Relaxed structures: Pm-3m CsPbBr3(110) on P63/mmc WS2(0001)

2 cells of CsPbBr3(110) on 11 of WS2(0001), with [1-10] along [5-4-10]; the film is strained by +2.1% and −4.3% in the plane and +0.4% along its normal. The learned potential PET-MAD placed the film on the substrate, for up to three pairs of terminations. DFT then relaxed up to 6 Å on each side of the interface, with the rest of the substrate held and the rest of the film rigid, and the same atoms of each slab alone.

The interface (30 Br, 10 Cs, 10 Pb, 88 S and 44 W atoms), relaxed in r2SCAN+rVV10:
182
Lattice="-1.5837 8.2292 0 -11.0859 -2.7431 0 0 0 57.6" pbc="T T F"
S -9.501 -1.83 7.057
S -11.085 0.913 7.057
S -7.917 0.913 7.057
S -4.75 0.913 7.057
S -1.583 0.913 7.057
S -9.501 3.656 7.057
S -6.334 3.656 7.057
S -3.166 3.656 7.057
S -7.917 6.399 7.057
S -4.75 6.399 7.057
S -1.583 6.399 7.057
W -11.086 -0.916 8.619
W -7.919 -0.916 8.619
W -4.752 -0.916 8.619
W -9.503 1.827 8.619
W -6.335 1.827 8.619
W -3.168 1.827 8.619
W -11.086 4.57 8.619
W -7.919 4.57 8.619
W -4.752 4.57 8.619
W -1.584 4.57 8.619
W -3.168 7.313 8.619
S -9.502 -1.829 10.181
S -11.086 0.914 10.181
S -7.918 0.914 10.181
S -4.751 0.914 10.181
S -1.584 0.914 10.181
S -9.502 3.657 10.181
S -6.335 3.657 10.181
S -3.167 3.657 10.181
S -7.918 6.4 10.181
S -4.751 6.4 10.181
S -1.584 6.4 10.181
S -11.086 -0.914 13.234
S -7.919 -0.914 13.234
S -4.751 -0.914 13.234
S -9.502 1.829 13.234
S -6.335 1.829 13.234
S -3.167 1.829 13.234
S -11.086 4.572 13.234
S -7.919 4.572 13.234
S -4.751 4.572 13.234
S -1.584 4.572 13.234
S -3.167 7.315 13.234
W -9.502 -1.829 14.796
W -11.086 0.914 14.796
W -7.919 0.914 14.796
W -4.751 0.914 14.796
W -1.584 0.914 14.796
W -9.502 3.657 14.796
W -6.335 3.657 14.796
W -3.167 3.657 14.796
W -7.919 6.4 14.796
W -4.751 6.4 14.796
W -1.584 6.4 14.796
S -11.086 -0.914 16.357
S -7.919 -0.914 16.357
S -4.751 -0.914 16.357
S -9.502 1.829 16.357
S -6.335 1.829 16.357
S -3.167 1.829 16.357
S -11.086 4.572 16.357
S -7.919 4.572 16.357
S -4.751 4.572 16.357
S -1.584 4.572 16.357
S -3.167 7.315 16.357
S -9.502 -1.829 19.444
S -11.086 0.914 19.444
S -7.919 0.914 19.444
S -4.751 0.914 19.444
S -1.584 0.914 19.444
S -9.502 3.657 19.444
S -6.335 3.657 19.444
S -3.167 3.657 19.444
S -7.919 6.4 19.444
S -4.751 6.4 19.444
S -1.584 6.4 19.444
W -11.086 -0.914 21.005
W -7.919 -0.914 21.005
W -4.751 -0.914 21.005
W -9.502 1.829 21.005
W -6.335 1.829 21.005
W -3.167 1.829 21.005
W -11.086 4.572 21.005
W -7.919 4.572 21.005
W -4.751 4.572 21.005
W -1.584 4.572 21.005
W -3.167 7.315 21.005
S -9.502 -1.829 22.567
S -11.086 0.914 22.567
S -7.919 0.914 22.567
S -4.751 0.914 22.567
S -1.584 0.914 22.567
S -9.502 3.657 22.567
S -6.335 3.657 22.567
S -3.167 3.657 22.567
S -7.919 6.4 22.567
S -4.751 6.4 22.567
S -1.584 6.4 22.567
S -7.916 -0.924 25.635
S -4.749 -0.909 25.648
S -9.508 1.835 25.63
S -6.324 1.836 25.632
S -3.162 1.833 25.648
S -11.087 4.574 25.646
S -7.911 4.577 25.645
S -4.746 4.577 25.645
S -1.583 4.575 25.65
S -3.162 7.32 25.648
S -11.085 -0.909 25.65
W -9.5 -1.826 27.208
W -11.082 0.921 27.213
W -7.916 0.914 27.178
W -4.749 0.92 27.209
W -1.581 0.917 27.213
W -9.497 3.661 27.201
W -6.331 3.659 27.209
W -3.166 3.66 27.212
W -7.918 6.404 27.211
W -4.747 6.407 27.207
W -1.582 6.403 27.213
S -9.478 1.833 28.744
S -11.08 -0.91 28.778
S -7.919 -0.902 28.765
S -4.749 -0.908 28.776
S -6.351 1.82 28.752
S -3.163 1.83 28.776
S -11.079 4.574 28.776
S -7.915 4.572 28.776
S -4.749 4.585 28.768
S -1.585 4.575 28.775
S -3.165 7.318 28.779
Br -10.776 1.432 31.731
Br -5.068 2.844 31.671
Pb -10.238 -1.214 32.481
Pb -4.685 0.173 32.47
Br -7.388 -0.932 32.741
Br -1.842 0.408 32.761
Cs -8.239 3.569 32.996
Cs -2.737 5.03 33.07
Br -11.351 4.494 34.574
Br -5.876 5.864 34.583
Br -4.995 1.282 35.047
Br -10.523 -0.118 35.071
Cs -7.374 -0.987 36.712
Cs -1.831 0.384 36.712
Pb -10.937 2.442 36.712
Br -8.166 3.127 36.712
Pb -5.394 3.813 36.712
Br -2.623 4.499 36.712
Br -10.541 0.384 38.8
Br -4.999 1.756 38.8
Br -11.333 4.499 38.8
Br -5.79 5.87 38.8
Pb -10.146 -1.673 40.887
Br -7.374 -0.987 40.887
Pb -4.603 -0.301 40.887
Br -1.831 0.384 40.887
Cs -8.166 3.127 40.887
Cs -2.623 4.499 40.887
Br -10.541 0.384 42.975
Br -4.999 1.756 42.975
Br -11.333 4.499 42.975
Br -5.79 5.87 42.975
Cs -7.374 -0.987 45.062
Cs -1.831 0.384 45.062
Pb -10.937 2.442 45.062
Br -8.166 3.127 45.062
Pb -5.394 3.813 45.062
Br -2.623 4.499 45.062
Br -10.55 -0.017 46.869
Br -5.007 1.354 46.869
Br -11.369 4.339 47.29
Br -5.826 5.71 47.29
Cs -8.184 3.145 48.745
Cs -2.641 4.517 48.745
Br -7.387 -0.948 48.92
Br -1.844 0.423 48.92
Pb -10.218 -1.261 49.411
Pb -4.675 0.11 49.411
Br -10.689 1.203 50.632
Br -5.146 2.575 50.632

The strained slab of Pm-3m CsPbBr3(110) alone (30 Br, 10 Cs and 10 Pb atoms), relaxed in r2SCAN+rVV10:
50
Lattice="-1.5837 8.2292 0 -11.0859 -2.7431 0 0 0 33.6" pbc="T T F"
Br -10.7 1.116 7.046
Br -5.112 2.489 7.048
Pb -10.211 -1.331 8.29
Pb -4.655 0.036 8.291
Br -7.386 -0.959 8.78
Br -1.82 0.311 8.774
Cs -8.166 3.039 8.936
Cs -2.637 4.449 8.944
Br -11.332 4.289 10.404
Br -5.839 5.648 10.403
Br -10.558 -0.064 10.812
Br -4.972 1.318 10.814
Cs -7.362 -1.044 12.634
Cs -1.819 0.327 12.634
Pb -10.925 2.384 12.634
Br -8.154 3.07 12.634
Pb -5.382 3.756 12.634
Br -2.611 4.442 12.634
Br -10.529 0.327 14.722
Br -4.986 1.699 14.722
Br -11.321 4.442 14.722
Br -5.778 5.813 14.722
Pb -10.133 -1.73 16.809
Br -7.362 -1.044 16.809
Pb -4.59 -0.359 16.809
Br -1.819 0.327 16.809
Cs -8.154 3.07 16.809
Cs -2.611 4.442 16.809
Br -10.529 0.327 18.897
Br -4.986 1.699 18.897
Br -11.321 4.442 18.897
Br -5.778 5.813 18.897
Cs -7.362 -1.044 20.984
Cs -1.819 0.327 20.984
Pb -10.925 2.384 20.984
Br -8.154 3.07 20.984
Pb -5.382 3.756 20.984
Br -2.611 4.442 20.984
Br -10.538 -0.074 22.791
Br -4.995 1.297 22.791
Br -11.357 4.282 23.212
Br -5.814 5.653 23.212
Cs -8.172 3.088 24.667
Cs -2.629 4.459 24.667
Br -7.375 -1.005 24.842
Br -1.832 0.366 24.842
Pb -10.206 -1.318 25.333
Pb -4.663 0.053 25.333
Br -10.677 1.146 26.554
Br -5.134 2.518 26.554
